Relaxed crystal structures

NiAlSi (F-43m), relaxed in r2SCAN:
{"group": "F-43m", "cell": {"a": 5.479}, "sites": [["Ni", "4a", 0, 0, 0], ["Al", "4c", 0.25, 0.25, 0.25], ["Si", "4d", 0.75, 0.75, 0.75]]}

NiAlGe (F-43m), relaxed in r2SCAN:
{"group": "F-43m", "cell": {"a": 5.591}, "sites": [["Ni", "4a", 0, 0, 0], ["Al", "4c", 0.25, 0.25, 0.25], ["Ge", "4d", 0.75, 0.75, 0.75]]}

Li2NiAl (F-43m), relaxed in r2SCAN:
{"group": "F-43m", "cell": {"a": 5.88}, "sites": [["Ni", "4a", 0, 0, 0], ["Li", "4b", 0.5, 0.5, 0.5], ["Al", "4c", 0.25, 0.25, 0.25], ["Li", "4d", 0.75, 0.75, 0.75]]}

NiGaAl (F-43m), relaxed in r2SCAN:
{"group": "F-43m", "cell": {"a": 5.622}, "sites": [["Ni", "4a", 0, 0, 0], ["Al", "4c", 0.25, 0.25, 0.25], ["Ga", "4d", 0.75, 0.75, 0.75]]}

Lu2NiAl (Fm-3m), relaxed in r2SCAN:
{"group": "Fm-3m", "cell": {"a": 6.824}, "sites": [["Ni", "4a", 0, 0, 0], ["Al", "4b", 0.5, 0.5, 0.5], ["Lu", "8c", 0.25, 0.25, 0.25]]}

MgNiAl2 (P4/mmm), relaxed in r2SCAN:
{"group": "P4/mmm", "cell": {"a": 2.851, "c": 7.438}, "sites": [["Ni", "1a", 0, 0, 0], ["Mg", "1b", 0, 0, 0.5], ["Al", "2h", 0.5, 0.5, 0.1956]]}

NiZnAl2 (Fm-3m), relaxed in r2SCAN:
{"group": "Fm-3m", "cell": {"a": 5.932}, "sites": [["Ni", "4a", 0, 0, 0], ["Zn", "4b", 0.5, 0.5, 0.5], ["Al", "8c", 0.25, 0.25, 0.25]]}

NiAgAl2 (Fm-3m), relaxed in r2SCAN:
{"group": "Fm-3m", "cell": {"a": 6.047}, "sites": [["Ni", "4a", 0, 0, 0], ["Ag", "4b", 0.5, 0.5, 0.5], ["Al", "8c", 0.25, 0.25, 0.25]]}

LiNiAl2 (P63/mmc), relaxed in r2SCAN:
{"group": "P6_3/mmc", "cell": {"a": 4.155, "c": 7.363}, "sites": [["Li", "2b", 0, 0, 0.25], ["Ni", "2c", "1/3", "2/3", 0.25], ["Al", "4f", "1/3", "2/3", 0.578]]}

NaNiAl2 (Cmcm), relaxed in r2SCAN:
{"group": "Cmcm", "cell": {"a": 4.097, "b": 10.7, "c": 6.955}, "sites": [["Ni", "4c", 0, 0.7789, 0.25], ["Na", "4c", 0, 0.0454, 0.25], ["Al", "8f", 0, 0.3136, 0.0639]]}

LiNiAl2 (P4/mmm), relaxed in r2SCAN:
{"group": "P4/mmm", "cell": {"a": 2.957, "c": 5.941}, "sites": [["Ni", "1a", 0, 0, 0], ["Li", "1b", 0, 0, 0.5], ["Al", "2h", 0.5, 0.5, 0.2292]]}
